Relaxed point defects in Sn2GeO6 (P21/c)

Each is one defect in a periodic cell, named by the atoms that it adds and removes. Nearby atoms may have rearranged, and its site needn't be the most stable one. Unless it was free, the lattice is the bulk crystal's, which may come from another functional.

Ge in place of one O atom (Ge17O95Sn32, charge +4), loosely relaxed in r2SCAN+rVV10:
144
Lattice="0 -9.1586 0 -12.8816 0 0.0089 -2.6857 0 -13.336" pbc="T T T"
Sn -7.564 -9.138 -13.312
Sn -7.562 -4.566 -13.3
O -3.52 -8.097 -13.01
O -12.215 -5.842 -12.968
O -3.522 -3.52 -13.009
O -12.198 -1.294 -12.961
Ge -4.908 -2.295 -12.55
O -13.617 -7.838 -12.468
Ge -4.893 -6.871 -12.524
O -9.137 -5.715 -12.549
O -13.626 -3.268 -12.466
O -9.134 -1.136 -12.547
O -6.267 -5.63 -12.102
O -6.268 -1.034 -12.103
Sn -15.066 -4.576 -11.855
Sn -15.065 -0.004 -11.891
O -10.677 -7.892 -11.802
O -10.671 -3.354 -11.778
O -7.877 -8.042 -11.563
O -7.88 -3.481 -11.541
O -3.667 -5.906 -11.419
O -3.675 -1.333 -11.441
Sn -12.374 -6.84 -11.186
Sn -12.355 -2.334 -11.175
Ge -9.25 -6.873 -11.081
Ge -9.241 -2.302 -11.075
O -5.138 -7.792 -10.874
O -5.182 -3.232 -10.918
O -13.896 -5.644 -10.554
O -13.868 -1.1 -10.624
O -10.77 -1.254 -10.459
Sn -6.594 -9.133 -10.375
O -10.775 -5.827 -10.435
Sn -6.59 -4.6 -10.359
O -2.337 -8.232 -10.074
O -2.391 -3.625 -10.015
O -8.1 -5.894 -9.917
O -8.095 -1.303 -9.914
O -12.459 -8.151 -9.656
Sn -3.897 -2.282 -9.662
Sn -3.796 -6.828 -9.594
O -12.567 -3.573 -9.581
O -9.468 -7.881 -9.424
O -9.506 -3.287 -9.406
Ge -13.886 -0.041 -9.131
O -5.294 -5.539 -9.02
O -5.312 -0.954 -9.049
Ge -14.066 -4.643 -8.941
Sn -10.933 -4.583 -8.872
Sn -10.861 -0.024 -8.879
O -6.81 -8.191 -8.544
O -6.82 -3.636 -8.55
O -2.547 -5.788 -8.278
O -12.58 -1.092 -8.274
O -2.529 -1.105 -8.314
O -12.64 -5.665 -8.238
Sn -8.307 -6.86 -8.121
Sn -8.288 -2.293 -8.13
O -4.151 -8.033 -7.905
O -4.253 -3.332 -7.923
O -14.11 -8.113 -7.619
O -9.768 -5.58 -7.513
O -14.158 -3.414 -7.471
O -9.727 -0.991 -7.491
Ge -5.704 -0.008 -7.46
Ge -5.683 -4.571 -7.427
O -11.159 -8.182 -7.052
Ge -2.758 -8.935 -6.972
O -11.164 -3.623 -7.028
O -6.991 -5.834 -6.936
O -6.934 -1.277 -6.923
Sn -12.623 -6.881 -6.662
Sn -2.925 -2.59 -6.673
Sn -12.603 -2.306 -6.681
O -8.606 -7.945 -6.378
O -8.632 -3.377 -6.403
Sn -2.923 -6.531 -6.262
O -4.18 -0.896 -6.31
O -4.536 -5.47 -6.245
Ge -10.007 -9.149 -5.891
Ge -9.999 -4.612 -5.897
O -1.557 -0.986 -5.924
O -5.8 -8.216 -5.811
O -1.222 -5.577 -5.839
O -5.847 -3.539 -5.798
O -11.398 -5.836 -5.409
O -11.449 -1.201 -5.418
Sn -7.328 -6.887 -5.204
Sn -7.4 -2.347 -5.19
O -2.949 -3.568 -4.995
O -13.107 -7.947 -4.9
O -13.088 -3.227 -4.863
O -8.796 -5.546 -4.778
O -8.826 -0.964 -4.777
Sn -4.733 -4.554 -4.388
Sn -4.784 -0.06 -4.364
O -10.302 -8.223 -4.26
Ge -1.428 -4.515 -4.314
O -10.268 -3.654 -4.278
Ge -1.362 -0.077 -4.252
O -6.125 -5.874 -3.917
O -3.031 -5.777 -3.939
O -6.15 -1.353 -3.932
O -3.022 -0.922 -3.803
Sn -11.707 -6.869 -3.668
Sn -11.644 -2.306 -3.679
O -7.427 -7.895 -3.424
O -7.469 -3.31 -3.389
O -13.184 -5.512 -3.22
O -13.18 -1.024 -3.169
Sn -8.983 -9.157 -2.957
O -4.736 -7.854 -2.958
Sn -8.988 -4.609 -2.952
O -4.774 -3.286 -2.88
O -1.712 -8.132 -2.768
O -1.802 -3.625 -2.696
O -10.418 -5.934 -2.389
O -10.399 -1.347 -2.389
Ge -6.319 -6.847 -2.255
Sn -3.156 -6.838 -2.151
Ge -6.344 -2.293 -2.226
Sn -3.179 -2.254 -2.149
O -11.917 -7.814 -1.868
O -11.9 -3.234 -1.868
O -7.684 -5.7 -1.774
O -7.684 -1.105 -1.777
O -4.854 -5.785 -1.603
O -4.879 -1.186 -1.624
Sn -0.501 -9.132 -1.391
Sn -0.49 -4.559 -1.399
O -9.291 -8.105 -1.229
O -9.288 -3.535 -1.23
O -1.943 -1.309 -0.857
O -6.394 -8.03 -0.832
Ge -10.68 -6.863 -0.752
O -1.929 -5.901 -0.846
O -6.406 -3.454 -0.796
Ge -10.668 -2.29 -0.753
O -3.354 -7.867 -0.371
O -3.383 -3.265 -0.359
O -12.061 -5.631 -0.263
O -12.057 -1.05 -0.281
Sn -7.993 -4.6 -0.021
Sn -7.997 -0.015 -0.013

Ge in place of one O atom (Ge17O95Sn32, charge +6), loosely relaxed in r2SCAN+rVV10:
144
Lattice="0 -9.1586 0 -12.8816 0 0.0089 -2.6857 0 -13.336" pbc="T T T"
Sn -7.554 -9.151 -13.302
Sn -7.557 -4.577 -13.288
O -3.523 -8.095 -13.012
O -12.201 -5.861 -12.986
O -3.525 -3.501 -13.02
O -12.188 -1.281 -12.988
Ge -4.896 -6.863 -12.558
Ge -4.914 -2.291 -12.553
O -13.628 -7.832 -12.453
O -9.134 -5.726 -12.532
O -13.603 -3.251 -12.486
O -9.127 -1.138 -12.535
O -6.264 -5.638 -12.086
O -6.268 -1.04 -12.077
Sn -15.05 -4.551 -11.901
Sn -15.07 -0.012 -11.911
O -10.674 -7.921 -11.773
O -10.654 -3.356 -11.775
O -7.863 -8.053 -11.545
O -3.659 -5.887 -11.465
O -7.871 -3.487 -11.533
O -3.692 -1.313 -11.429
Sn -12.354 -6.841 -11.206
Sn -12.322 -2.314 -11.221
Ge -9.237 -6.888 -11.073
Ge -9.223 -2.305 -11.073
O -5.144 -7.806 -10.892
O -5.19 -3.239 -10.909
O -13.798 -1.033 -10.671
O -13.796 -5.536 -10.626
O -10.765 -5.845 -10.422
O -10.762 -1.258 -10.427
Sn -6.593 -9.142 -10.349
Sn -6.603 -4.607 -10.348
O -2.344 -8.208 -10.052
O -2.311 -3.493 -10.105
O -8.094 -5.911 -9.892
O -8.067 -1.324 -9.879
Sn -3.843 -6.822 -9.7
Sn -3.914 -2.303 -9.675
O -12.477 -8.054 -9.561
O -12.494 -3.461 -9.538
O -9.445 -7.905 -9.412
O -9.489 -3.321 -9.419
Ge -13.865 -0.009 -9.19
Ge -13.975 -4.501 -9.067
O -5.297 -5.567 -8.992
O -5.194 -0.837 -8.973
Sn -10.91 -4.606 -8.869
Sn -10.861 -0.016 -8.867
O -2.547 -5.599 -8.613
O -6.762 -8.181 -8.503
O -6.804 -3.635 -8.539
O -2.478 -1.126 -8.418
O -12.673 -5.612 -8.223
O -12.647 -0.982 -8.193
Sn -8.312 -6.874 -8.1
Sn -8.328 -2.337 -8.117
O -4.233 -3.357 -7.923
O -3.935 -7.798 -7.673
O -14.289 -7.91 -7.46
O -9.796 -5.624 -7.489
O -14.187 -3.414 -7.475
O -9.76 -1.025 -7.481
Ge -5.724 -4.589 -7.393
Ge -5.817 -0.077 -7.368
Ge -2.767 -9.082 -7.128
O -11.141 -8.181 -7.042
O -11.143 -3.63 -7.034
O -7.006 -5.852 -6.906
O -6.972 -1.359 -6.899
Sn -2.832 -6.205 -6.791
Sn -12.572 -6.867 -6.651
Sn -12.595 -2.341 -6.696
Sn -2.952 -2.607 -6.636
O -8.589 -7.996 -6.379
O -8.627 -3.44 -6.407
O -4.176 -0.863 -6.349
O -4.539 -5.539 -6.232
Ge -10.007 -4.636 -5.88
O -1.631 -0.92 -5.949
Ge -10.013 -0.025 -5.876
O -5.81 -8.264 -5.779
O -1.25 -5.659 -5.817
O -5.827 -3.577 -5.778
O -11.423 -5.821 -5.375
O -11.485 -1.217 -5.418
Sn -7.359 -6.915 -5.177
Sn -7.433 -2.426 -5.159
O -2.965 -3.623 -5.005
O -13.109 -7.969 -4.9
O -13.135 -3.252 -4.887
O -8.821 -5.577 -4.76
O -8.838 -1.005 -4.774
O -10.299 -8.234 -4.266
Sn -4.719 -4.624 -4.349
Ge -1.469 -4.557 -4.275
O -10.265 -3.657 -4.282
Sn -4.849 -0.079 -4.262
Ge -1.36 -0.081 -4.227
O -6.151 -5.894 -3.909
O -3.01 -5.754 -3.866
O -6.183 -1.411 -3.939
O -3.044 -0.92 -3.83
Sn -11.718 -6.898 -3.651
Sn -11.669 -2.337 -3.683
O -7.406 -7.941 -3.41
O -7.476 -3.36 -3.365
O -13.19 -5.526 -3.218
O -13.204 -1.06 -3.166
Sn -8.99 -0.023 -2.953
O -4.735 -7.824 -2.944
Sn -9.014 -4.633 -2.933
O -4.774 -3.295 -2.886
O -1.719 -8.144 -2.761
O -1.787 -3.599 -2.695
O -10.435 -5.953 -2.387
O -10.417 -1.358 -2.405
Ge -6.329 -6.849 -2.231
Ge -6.353 -2.325 -2.216
Sn -3.152 -6.833 -2.135
Sn -3.189 -2.264 -2.139
O -11.922 -7.838 -1.859
O -11.892 -3.253 -1.873
O -7.696 -5.718 -1.764
O -7.681 -1.123 -1.776
O -4.887 -1.171 -1.654
O -4.864 -5.783 -1.595
Sn -0.508 -9.148 -1.39
Sn -0.488 -4.557 -1.405
O -9.292 -8.116 -1.231
O -9.281 -3.54 -1.228
O -1.969 -1.296 -0.85
O -6.384 -8.036 -0.814
Ge -10.68 -6.876 -0.753
O -1.932 -5.887 -0.841
O -6.399 -3.464 -0.78
Ge -10.659 -2.29 -0.774
O -3.356 -7.869 -0.368
O -12.059 -5.634 -0.276
O -3.394 -3.261 -0.349
O -12.064 -1.065 -0.285
Sn -7.987 -4.607 -0.019
Sn -7.984 -0.011 -0.023

Ge in place of one O atom (Ge17O95Sn32, charge +3, atomic moments summing to 0.9 μB), loosely relaxed in r2SCAN+rVV10:
144
Lattice="0 -9.1586 0 -12.8816 0 0.0089 -2.6857 0 -13.336" pbc="T T T"
Sn -7.564 -9.138 -13.311
Sn -7.561 -4.565 -13.299
O -3.519 -8.096 -13.01
O -12.214 -5.845 -12.967
O -3.521 -3.52 -13.008
O -12.198 -1.294 -12.961
O -13.614 -7.839 -12.468
Ge -4.894 -6.872 -12.525
O -9.137 -5.715 -12.545
O -13.624 -3.269 -12.468
Ge -4.908 -2.295 -12.55
O -9.136 -1.135 -12.543
O -6.268 -5.631 -12.098
O -6.27 -1.036 -12.1
Sn -15.067 -4.576 -11.856
Sn -15.065 -0.003 -11.893
O -10.677 -7.891 -11.801
O -10.672 -3.354 -11.778
O -7.88 -8.041 -11.562
O -7.881 -3.482 -11.54
O -3.668 -5.907 -11.419
O -3.676 -1.331 -11.441
Sn -12.374 -6.841 -11.184
Sn -12.356 -2.332 -11.175
Ge -9.251 -6.871 -11.078
Ge -9.242 -2.303 -11.074
O -5.14 -7.795 -10.876
O -5.179 -3.232 -10.916
O -13.893 -5.642 -10.559
O -13.868 -1.101 -10.628
O -10.77 -1.255 -10.46
Sn -6.597 -9.134 -10.374
O -10.774 -5.826 -10.433
Sn -6.588 -4.598 -10.358
O -2.329 -8.224 -10.082
O -2.389 -3.625 -10.021
O -8.099 -5.894 -9.916
O -8.097 -1.303 -9.913
O -12.459 -8.154 -9.661
Sn -3.893 -2.279 -9.658
Sn -3.8 -6.835 -9.597
O -12.565 -3.574 -9.587
O -9.469 -7.882 -9.424
O -9.505 -3.288 -9.406
Ge -13.89 -0.045 -9.13
O -5.296 -5.541 -9.021
O -5.321 -0.96 -9.05
Ge -14.063 -4.643 -8.945
Sn -10.935 -4.58 -8.868
Sn -10.864 -0.024 -8.877
O -6.822 -3.635 -8.55
O -6.812 -8.192 -8.543
O -2.549 -5.787 -8.293
O -12.576 -1.095 -8.283
O -2.527 -1.093 -8.326
O -12.636 -5.669 -8.243
Sn -8.308 -6.86 -8.119
Sn -8.287 -2.293 -8.128
O -4.152 -8.042 -7.922
O -4.255 -3.336 -7.925
O -14.099 -8.116 -7.622
O -9.767 -5.577 -7.515
O -14.16 -3.424 -7.485
O -9.723 -0.989 -7.493
Ge -5.7 -0.008 -7.459
Ge -5.682 -4.57 -7.426
O -11.154 -8.18 -7.056
Ge -2.752 -8.93 -6.957
O -11.168 -3.614 -7.029
O -6.994 -5.83 -6.937
O -6.933 -1.276 -6.923
Sn -12.62 -6.878 -6.658
Sn -2.921 -2.592 -6.674
Sn -12.62 -2.301 -6.678
O -8.606 -7.944 -6.377
O -8.633 -3.374 -6.401
Sn -2.916 -6.519 -6.291
O -4.182 -0.897 -6.317
O -4.54 -5.472 -6.245
Ge -10.008 -9.149 -5.89
Ge -10.002 -4.605 -5.897
O -1.547 -1.014 -5.938
O -5.801 -8.213 -5.811
O -1.218 -5.571 -5.843
O -5.849 -3.538 -5.796
O -11.39 -5.829 -5.409
O -11.444 -1.201 -5.421
Sn -7.325 -6.887 -5.204
Sn -7.395 -2.345 -5.188
O -2.951 -3.574 -4.994
O -13.089 -7.939 -4.901
O -13.087 -3.235 -4.857
O -8.792 -5.543 -4.78
O -8.823 -0.964 -4.778
Sn -4.728 -4.556 -4.387
Sn -4.772 -0.062 -4.365
O -10.296 -8.22 -4.259
Ge -1.432 -4.522 -4.31
O -10.268 -3.647 -4.276
Ge -1.381 -0.059 -4.263
O -6.125 -5.872 -3.914
O -3.027 -5.771 -3.926
O -6.153 -1.347 -3.927
O -3.026 -0.946 -3.791
Sn -11.707 -6.871 -3.67
Sn -11.653 -2.301 -3.679
O -7.431 -7.892 -3.421
O -7.474 -3.308 -3.386
O -13.182 -5.516 -3.216
O -13.183 -1.011 -3.179
Sn -8.989 -4.609 -2.954
Sn -8.982 0.001 -2.957
O -4.741 -7.856 -2.949
O -4.782 -3.293 -2.873
O -1.714 -8.129 -2.755
O -1.797 -3.627 -2.692
O -10.417 -5.933 -2.389
O -10.399 -1.347 -2.39
Ge -6.318 -6.849 -2.254
Ge -6.345 -2.293 -2.225
Sn -3.156 -6.84 -2.15
Sn -3.18 -2.257 -2.148
O -11.914 -7.815 -1.865
O -11.901 -3.234 -1.867
O -7.684 -5.7 -1.772
O -7.686 -1.107 -1.773
O -4.855 -5.787 -1.597
O -4.884 -1.191 -1.613
Sn -0.504 -9.133 -1.396
Sn -0.489 -4.562 -1.4
O -9.29 -8.105 -1.227
O -9.289 -3.536 -1.229
O -1.943 -1.311 -0.85
O -6.398 -8.03 -0.828
Ge -10.68 -6.864 -0.753
O -1.932 -5.899 -0.84
O -6.41 -3.454 -0.791
Ge -10.669 -2.29 -0.755
O -3.356 -7.867 -0.366
O -3.383 -3.267 -0.357
O -12.059 -5.632 -0.262
O -12.056 -1.051 -0.282
Sn -7.994 -4.601 -0.02
Sn -7.998 -0.015 -0.012

Ge in place of one O atom (Ge17O95Sn32, charge +5, atomic moments summing to 0.7 μB), loosely relaxed in r2SCAN+rVV10:
144
Lattice="0 -9.1586 0 -12.8816 0 0.0089 -2.6857 0 -13.336" pbc="T T T"
Sn -7.559 -9.144 -13.308
Sn -7.561 -4.57 -13.297
O -3.521 -8.096 -13.01
O -12.21 -5.849 -12.975
O -3.523 -3.511 -13.016
O -12.196 -1.286 -12.972
Ge -4.911 -2.293 -12.553
O -13.619 -7.835 -12.461
Ge -4.897 -6.866 -12.545
O -9.136 -5.719 -12.541
O -13.614 -3.257 -12.473
O -9.13 -1.134 -12.538
O -6.267 -5.632 -12.095
O -6.265 -1.033 -12.088
Sn -15.057 -4.561 -11.88
Sn -15.064 -0.007 -11.9
O -10.676 -7.905 -11.786
O -10.664 -3.35 -11.776
O -7.868 -8.045 -11.553
O -7.877 -3.483 -11.539
O -3.665 -5.891 -11.447
O -3.68 -1.325 -11.438
Sn -12.364 -6.839 -11.194
Sn -12.341 -2.318 -11.194
Ge -9.243 -6.879 -11.078
Ge -9.232 -2.302 -11.073
O -5.138 -7.792 -10.883
O -5.188 -3.229 -10.912
O -13.861 -5.602 -10.584
O -13.839 -1.066 -10.634
Sn -6.591 -9.132 -10.36
O -10.769 -5.833 -10.429
Sn -6.597 -4.601 -10.356
O -10.767 -1.254 -10.44
O -2.346 -8.221 -10.068
O -2.358 -3.572 -10.052
O -8.099 -5.9 -9.905
O -8.076 -1.309 -9.897
Sn -3.814 -6.816 -9.655
Sn -3.903 -2.287 -9.669
O -12.469 -8.104 -9.609
O -12.535 -3.526 -9.566
O -9.457 -7.894 -9.418
O -9.495 -3.297 -9.41
Ge -13.884 -0.016 -9.146
O -5.3 -5.553 -9.01
Ge -14.019 -4.578 -9
O -5.237 -0.877 -9.012
Sn -10.917 -4.59 -8.872
Sn -10.864 -0.018 -8.871
O -6.775 -8.175 -8.522
O -6.817 -3.631 -8.549
O -2.551 -5.7 -8.419
O -2.507 -1.118 -8.348
O -12.65 -5.644 -8.237
O -12.613 -1.038 -8.232
Sn -8.31 -6.866 -8.11
Sn -8.303 -2.304 -8.122
O -4.257 -3.342 -7.934
O -4.046 -7.93 -7.794
O -14.187 -8.034 -7.571
O -9.782 -5.6 -7.501
O -14.165 -3.418 -7.477
O -9.743 -1.005 -7.485
Ge -5.713 -4.575 -7.415
Ge -5.742 -0.026 -7.411
Ge -2.744 -9.043 -7.01
O -11.151 -8.181 -7.046
O -11.155 -3.625 -7.032
O -7.004 -5.839 -6.922
O -6.941 -1.305 -6.914
Sn -12.592 -6.868 -6.657
Sn -2.94 -2.63 -6.667
Sn -12.601 -2.323 -6.684
Sn -2.901 -6.419 -6.565
O -8.597 -7.969 -6.378
O -8.627 -3.4 -6.405
O -4.176 -0.898 -6.312
O -4.552 -5.496 -6.244
O -1.246 -5.623 -5.851
Ge -10.001 -4.619 -5.89
O -1.576 -0.983 -5.925
Ge -10.01 -0.007 -5.883
O -5.794 -8.231 -5.792
O -5.837 -3.554 -5.789
O -11.411 -5.825 -5.391
O -11.465 -1.211 -5.415
Sn -7.345 -6.899 -5.19
Sn -7.411 -2.377 -5.178
O -2.958 -3.598 -4.999
O -13.112 -7.958 -4.907
O -13.111 -3.255 -4.876
O -8.807 -5.558 -4.771
O -8.83 -0.981 -4.776
Sn -4.725 -4.59 -4.368
O -10.303 -8.228 -4.263
Ge -1.456 -4.551 -4.3
O -10.266 -3.654 -4.281
Sn -4.81 -0.069 -4.313
Ge -1.359 -0.076 -4.233
O -6.138 -5.885 -3.912
O -3.022 -5.771 -3.908
O -6.168 -1.373 -3.932
O -3.029 -0.918 -3.811
Sn -11.713 -6.883 -3.66
Sn -11.66 -2.326 -3.681
O -7.422 -7.912 -3.415
O -7.473 -3.328 -3.379
O -13.192 -5.527 -3.221
O -13.189 -1.042 -3.165
Sn -8.988 -0.01 -2.955
O -4.738 -7.845 -2.945
Sn -8.999 -4.618 -2.945
O -4.775 -3.288 -2.886
O -1.712 -8.135 -2.76
O -1.798 -3.619 -2.699
O -10.426 -5.942 -2.389
O -10.408 -1.354 -2.398
Ge -6.326 -6.848 -2.242
Ge -6.348 -2.305 -2.22
Sn -3.155 -6.835 -2.147
Sn -3.183 -2.261 -2.145
O -11.917 -7.826 -1.864
O -11.898 -3.245 -1.87
O -7.69 -5.706 -1.768
O -7.684 -1.113 -1.774
O -4.859 -5.784 -1.601
O -4.881 -1.182 -1.634
Sn -0.505 -9.139 -1.39
Sn -0.492 -4.56 -1.406
O -9.291 -8.109 -1.229
O -9.286 -3.537 -1.228
O -1.955 -1.304 -0.854
O -6.391 -8.032 -0.82
Ge -10.679 -6.868 -0.754
O -1.932 -5.895 -0.844
O -6.404 -3.457 -0.789
Ge -10.664 -2.29 -0.764
O -3.355 -7.867 -0.371
O -3.388 -3.263 -0.354
O -12.06 -5.632 -0.271
O -12.06 -1.057 -0.282
Sn -7.99 -4.601 -0.018
Sn -7.991 -0.013 -0.017

Sn in place of one O atom (Ge16O95Sn33, charge +2), loosely relaxed in r2SCAN+rVV10:
144
Lattice="0 -9.1586 0 -12.8816 0 0.0089 -2.6857 0 -13.336" pbc="T T T"
Sn -7.574 -9.134 -13.304
Sn -7.579 -4.574 -13.283
O -3.525 -8.097 -13.019
O -12.212 -5.857 -12.972
O -3.523 -3.52 -13.01
O -12.205 -1.289 -12.968
O -13.614 -7.84 -12.476
Ge -4.899 -6.874 -12.529
O -9.148 -5.72 -12.538
O -13.624 -3.272 -12.481
Ge -4.907 -2.29 -12.538
O -9.144 -1.136 -12.538
O -6.281 -5.635 -12.087
O -6.286 -1.045 -12.098
Sn -15.072 -9.149 -11.892
Sn -15.079 -4.584 -11.869
O -10.674 -7.895 -11.808
O -10.678 -3.352 -11.791
O -7.89 -8.049 -11.553
O -7.888 -3.485 -11.531
O -3.676 -5.925 -11.414
O -3.687 -1.316 -11.447
Sn -12.368 -6.859 -11.186
Sn -12.363 -2.322 -11.187
Ge -9.255 -6.876 -11.07
Ge -9.256 -2.305 -11.074
O -5.164 -7.813 -10.892
O -5.169 -3.233 -10.912
O -13.868 -5.634 -10.604
O -13.877 -1.099 -10.645
O -10.77 -1.256 -10.469
Sn -6.612 -9.152 -10.368
O -10.773 -5.828 -10.44
Sn -6.589 -4.596 -10.356
O -2.326 -8.21 -10.076
O -2.367 -3.598 -10.076
O -8.102 -5.9 -9.91
O -8.115 -1.31 -9.918
O -12.471 -8.196 -9.699
Sn -3.872 -2.258 -9.66
Sn -3.851 -6.881 -9.597
O -12.534 -3.587 -9.627
O -9.489 -7.882 -9.423
O -9.507 -3.29 -9.407
O -5.37 -1.012 -9.057
Ge -13.918 -0.08 -9.106
O -5.315 -5.543 -9.018
Ge -14.026 -4.623 -9.015
Sn -10.923 -4.59 -8.866
Sn -10.883 -0.033 -8.878
O -6.838 -3.631 -8.553
O -6.845 -8.225 -8.539
O -2.546 -5.735 -8.431
O -2.548 -1.125 -8.386
O -12.621 -5.679 -8.268
O -12.561 -1.14 -8.314
Sn -8.32 -6.877 -8.112
Sn -8.298 -2.284 -8.125
O -4.236 -8.076 -7.954
O -4.248 -3.36 -7.944
O -13.953 -8.118 -7.623
O -9.751 -5.565 -7.513
O -14.149 -3.488 -7.548
O -9.716 -0.976 -7.502
Ge -5.69 -0.029 -7.459
Ge -5.71 -4.55 -7.423
O -11.118 -8.168 -7.065
O -11.164 -3.613 -7.036
O -7.012 -5.83 -6.945
O -6.955 -1.273 -6.922
Sn -2.698 -8.793 -6.664
Sn -2.886 -2.577 -6.744
Sn -12.637 -2.324 -6.675
Sn -12.568 -6.857 -6.645
O -8.595 -7.942 -6.361
Sn -2.846 -6.22 -6.446
O -8.631 -3.356 -6.396
O -4.613 -5.467 -6.256
O -4.261 -0.999 -6.279
O -1.448 -1.294 -6.014
Ge -10.005 -9.148 -5.888
Ge -9.988 -4.582 -5.886
O -5.788 -8.246 -5.78
O -13.991 -5.481 -5.82
O -5.872 -3.524 -5.783
O -11.33 -5.815 -5.4
O -11.416 -1.209 -5.444
Sn -7.297 -6.889 -5.207
Sn -7.391 -2.327 -5.178
O -2.935 -3.648 -5.093
O -12.996 -7.885 -4.888
O -8.758 -5.521 -4.78
O -13.02 -3.276 -4.824
O -8.816 -0.957 -4.772
Sn -4.719 -4.545 -4.397
Ge -1.502 -9.084 -4.261
O -10.271 -8.215 -4.253
Ge -1.407 -4.5 -4.286
O -10.259 -3.617 -4.262
Sn -4.753 -0.112 -4.329
O -6.104 -5.874 -3.91
O -3.02 -5.731 -3.882
O -6.178 -1.328 -3.887
Sn -11.69 -6.864 -3.666
Sn -11.674 -2.251 -3.683
O -3.085 -1.075 -3.707
O -7.439 -7.877 -3.416
O -7.479 -3.302 -3.378
O -13.176 -5.521 -3.19
O -13.216 -0.935 -3.225
Sn -8.975 -9.155 -2.956
Sn -8.991 -4.598 -2.96
O -4.744 -7.874 -2.931
O -4.804 -3.321 -2.857
O -1.738 -8.103 -2.672
O -1.789 -3.609 -2.684
O -10.408 -5.929 -2.384
O -10.406 -1.331 -2.385
Ge -6.321 -6.853 -2.257
Ge -6.354 -2.299 -2.217
Sn -3.174 -6.812 -2.136
Sn -3.205 -2.287 -2.106
O -11.905 -7.815 -1.859
O -11.916 -3.208 -1.871
O -7.684 -5.696 -1.777
O -7.701 -1.113 -1.763
O -4.876 -5.793 -1.574
O -4.91 -1.224 -1.562
Sn -0.502 -9.147 -1.408
Sn -0.487 -4.56 -1.4
O -9.283 -8.104 -1.225
O -9.295 -3.535 -1.229
O -6.405 -8.03 -0.826
Ge -10.679 -6.871 -0.758
O -1.948 -5.877 -0.82
O -6.421 -3.459 -0.78
Ge -10.676 -2.29 -0.76
O -1.946 -1.325 -0.831
O -3.375 -7.854 -0.354
O -12.059 -5.631 -0.267
O -3.385 -3.29 -0.33
O -12.059 -1.048 -0.277
Sn -8.002 -4.607 -0.025
Sn -7.998 -0.018 -0.014
